Relaxed structures from a DFT study of these cases:
- solid Al(C9H19N)(C3HF6O)3 (C9H19N has SMILES CC1(C)CCCC(C)(C)N1, C3HF6O has SMILES [O-]C(C(F)(F)F)C(F)(F)F); molecular crystal, 4 formula units per primitive cell, hypothetical packing copied from the In analogue
- gaseous Al(C9H19N)(C3HF6O)3 (C9H19N has SMILES CC1(C)CCCC(C)(C)N1, C3HF6O has SMILES [O-]C(C(F)(F)F)C(F)(F)F); 4 formula units per primitive cell, hypothetical packing copied from the In analogue

They can include metastable forms, forms that only their symmetry keeps from distorting, and reference structures, such as a clean host or a free molecule. Many lattices were held, and may come from another functional.

The crystal (Al(C9H19N)(C3HF6O)3), relaxed in rev-vdW-DF2 with the lattice free:
{"group": "P2_1/c", "cell": {"a": 14.317, "b": 10.996, "c": 18.007, "beta": 114.69}, "sites": [["Al", "4e", 0.2573, 0.2002, 0.5394], ["C", "4e", 0.0148, 0.2041, 0.8291], ["C", "4e", 0.0874, 0.5351, 0.951], ["C", "4e", 0.1248, 0.1773, 0.8929], ["C", "4e", 0.1429, 0.0409, 0.9143], ["C", "4e", 0.1458, 0.166, 0.1811], ["C", "4e", 0.1899, 0.5177, 0.1498], ["C", "4e", 0.2016, 0.5506, 0.9708], ["C", "4e", 0.2209, 0.1293, 0.1438], ["C", "4e", 0.2256, 0.0035, 0.4022], ["C", "4e", 0.2319, 0.6857, 0.9801], ["C", "4e", 0.2334, 0.7437, 0.0574], ["C", "4e", 0.2845, 0.5384, 0.1323], ["C", "4e", 0.3067, 0.0438, 0.1999], ["C", "4e", 0.3081, 0.6748, 0.132], ["C", "4e", 0.379, 0.0236, 0.6978], ["C", "4e", 0.4424, 0.1981, 0.0325], ["C", "4e", 0.4616, 0.7383, 0.3917], ["C", "4e", 0.4618, 0.1897, 0.9546], ["F", "4e", 0.0064, 0.176, 0.3081], ["F", "4e", 0.0096, 0.6387, 0.741], ["F", "4e", 0.0576, 0.6807, 0.6424], ["F", "4e", 0.0661, 0.2303, 0.1248], ["F", "4e", 0.0803, 0.5046, 0.4473], ["F", "4e", 0.1051, 0.0695, 0.2041], ["F", "4e", 0.1327, 0.5295, 0.3495], ["F", "4e", 0.1917, 0.2393, 0.2478], ["F", "4e", 0.2421, 0.0264, 0.9723], ["F", "4e", 0.2691, 0.5626, 0.7151], ["F", "4e", 0.3664, 0.0953, 0.273], ["F", "4e", 0.3695, 0.0145, 0.1625], ["F", "4e", 0.376, 0.1469, 0.8915], ["F", "4e", 0.3797, 0.6626, 0.3746], ["F", "4e", 0.4308, 0.647, 0.8994], ["F", "4e", 0.4594, 0.6124, 0.5366], ["F", "4e", 0.4841, 0.7385, 0.3253], ["F", "4e", 0.4844, 0.2003, 0.4316], ["H", "4e", 0.0425, 0.5624, 0.887], ["H", "4e", 0.0626, 0.5924, 0.9893], ["H", "4e", 0.0683, 0.0601, 0.457], ["H", "4e", 0.1259, 0.5784, 0.1144], ["H", "4e", 0.1556, 0.7462, 0.0559], ["H", "4e", 0.1628, 0.0768, 0.638], ["H", "4e", 0.1745, 0.0759, 0.0883], ["H", "4e", 0.1764, 0.1997, 0.863], ["H", "4e", 0.178, 0.7331, 0.9247], ["H", "4e", 0.1878, 0.5522, 0.8469], ["H", "4e", 0.1963, 0.0966, 0.3864], ["H", "4e", 0.2111, 0.5364, 0.215], ["H", "4e", 0.2586, 0.6611, 0.561], ["H", "4e", 0.3087, 0.0037, 0.4184], ["H", "4e", 0.309, 0.6941, 0.9804], ["H", "4e", 0.3092, 0.714, 0.1887], ["H", "4e", 0.3422, 0.0114, 0.5504], ["H", "4e", 0.3656, 0.1199, 0.7061], ["H", "4e", 0.3868, 0.6852, 0.1358], ["H", "4e", 0.3984, 0.5231, 0.2564], ["H", "4e", 0.4248, 0.1045, 0.0456], ["H", "4e", 0.4463, 0.0154, 0.6832], ["N", "4e", 0.2697, 0.0188, 0.5496], ["O", "4e", 0.1432, 0.2444, 0.9624], ["O", "4e", 0.2652, 0.233, 0.1296], ["O", "4e", 0.3648, 0.219, 0.5183]]}

A free molecule (1 Al, 18 C, 18 F, 22 H, 1 N and 3 O atoms), relaxed in rev-vdW-DF2:
63
pbc="F F F"
H 2.47 0.881 -0.779
H 3.868 1.09 0.287
H 2.763 2.449 0.018
H 1.772 -0.985 2.5
H 3.441 -0.611 2.019
H 2.305 -1.242 0.809
H -1.906 1.265 2.167
H -2.136 1.431 0.403
H -2.277 2.853 1.447
H 1.017 3.483 -0.17
H -0.709 3.885 -0.151
H -0.155 2.452 -1.034
H 2.163 3.711 1.726
H 1.966 3.672 3.476
H 1.93 1.203 3.498
H 3.418 1.764 2.72
H -0.26 4.009 2.355
H -0.198 2.508 3.291
H 0.415 -1.546 -3.034
H -3.198 0.07 -1.161
H -1.546 -3.21 0.033
H 0.113 0.368 1.897
F 0.348 -3.746 -1.62
F 2.532 -3.58 -1.488
F 1.566 -3.855 -3.443
F 2.678 -1.54 -4.344
F 3.644 -1.148 -2.408
F 2.215 0.298 -3.236
F -2.089 -2.129 -2.191
F -1.918 -0.959 -4.037
F -3.897 -1.339 -3.158
F -2.019 1.834 -3.707
F -4.125 1.387 -3.264
F -2.914 2.531 -1.831
F -3.245 -1.875 2.55
F -3.665 -3.727 1.442
F -3.727 -1.79 0.413
F 0.542 -3.52 1.546
F -1.213 -4.679 2.178
F -0.691 -2.809 3.213
O 1.163 -1.157 -1.114
O -1.159 0.345 -1.551
O -1.052 -1.349 0.859
C 2.811 1.36 0.147
C 2.394 -0.584 1.682
C -1.722 1.915 1.296
C 0.01 3.052 -0.129
C 1.457 -3.234 -2.239
C 2.478 -1.037 -3.098
C -2.606 -1.051 -2.868
C -2.882 1.492 -2.722
C -3.061 -2.514 1.366
C -0.741 -3.418 1.996
C 1.725 3.126 2.551
C 2.323 1.726 2.604
C 0.213 3.014 2.397
C 1.292 -1.707 -2.376
C -2.462 0.205 -1.981
C -1.574 -2.621 0.971
C 2.02 0.869 1.362
C -0.23 2.236 1.145
N 0.501 0.88 1.086
Al -0.18 -0.4 -0.313

A free molecule (1 Al, 18 C, 18 F, 22 H, 1 N and 3 O atoms), relaxed in rev-vdW-DF2:
63
pbc="F F F"
H 2.639 0.357 -0.648
H 4.001 0.188 0.472
H 3.234 1.771 0.262
H 3.138 -1.475 2.068
H 1.943 -1.767 0.787
H 1.409 -1.499 2.477
H -1.673 1.522 2.184
H -1.783 1.839 0.429
H -1.656 3.192 1.562
H 1.762 3.169 0.081
H 0.168 3.943 0.08
H 0.427 2.476 -0.879
H 2.849 3.032 2.028
H 2.571 2.937 3.765
H 1.994 0.54 3.622
H 3.602 0.801 2.93
H 0.525 3.822 2.6
H 0.214 2.294 3.438
H 0.186 -1.351 -3.122
H -3.059 0.824 -1.229
H -2.208 -2.812 -0.18
H 0.113 0.221 1.919
F -0.4 -3.603 -1.866
F 1.764 -3.959 -1.812
F 0.722 -3.801 -3.742
F 2.441 -1.776 -4.391
F 3.397 -1.751 -2.412
F 2.357 0.034 -3.15
F -1.946 -0.312 -4.134
F -3.983 -0.306 -3.306
F -2.411 -1.513 -2.36
F -2.228 3.192 -1.759
F -1.432 2.407 -3.645
F -3.6 2.408 -3.286
F -3.646 -1.257 2.374
F -4.43 -2.91 1.155
F -4.032 -0.957 0.236
F -2.272 -4.393 1.934
F -1.333 -2.726 3.019
F -0.291 -3.66 1.331
O 0.938 -1.315 -1.165
O -0.997 0.665 -1.557
O -1.343 -1.142 0.743
C 3.036 0.694 0.318
C 2.137 -1.197 1.705
C -1.314 2.166 1.365
C 0.684 2.971 0.068
C 0.785 -3.299 -2.48
C 2.311 -1.332 -3.113
C -2.668 -0.316 -2.982
C -2.386 2.215 -2.704
C -3.571 -1.859 1.158
C -1.517 -3.273 1.785
C 2.257 2.512 2.799
C 2.531 1.013 2.778
C 0.766 2.746 2.592
C 0.98 -1.769 -2.471
C -2.284 0.833 -2.024
C -2.132 -2.272 0.785
C 2.104 0.319 1.473
C 0.218 2.158 1.279
N 0.637 0.68 1.153
Al -0.245 -0.34 -0.343
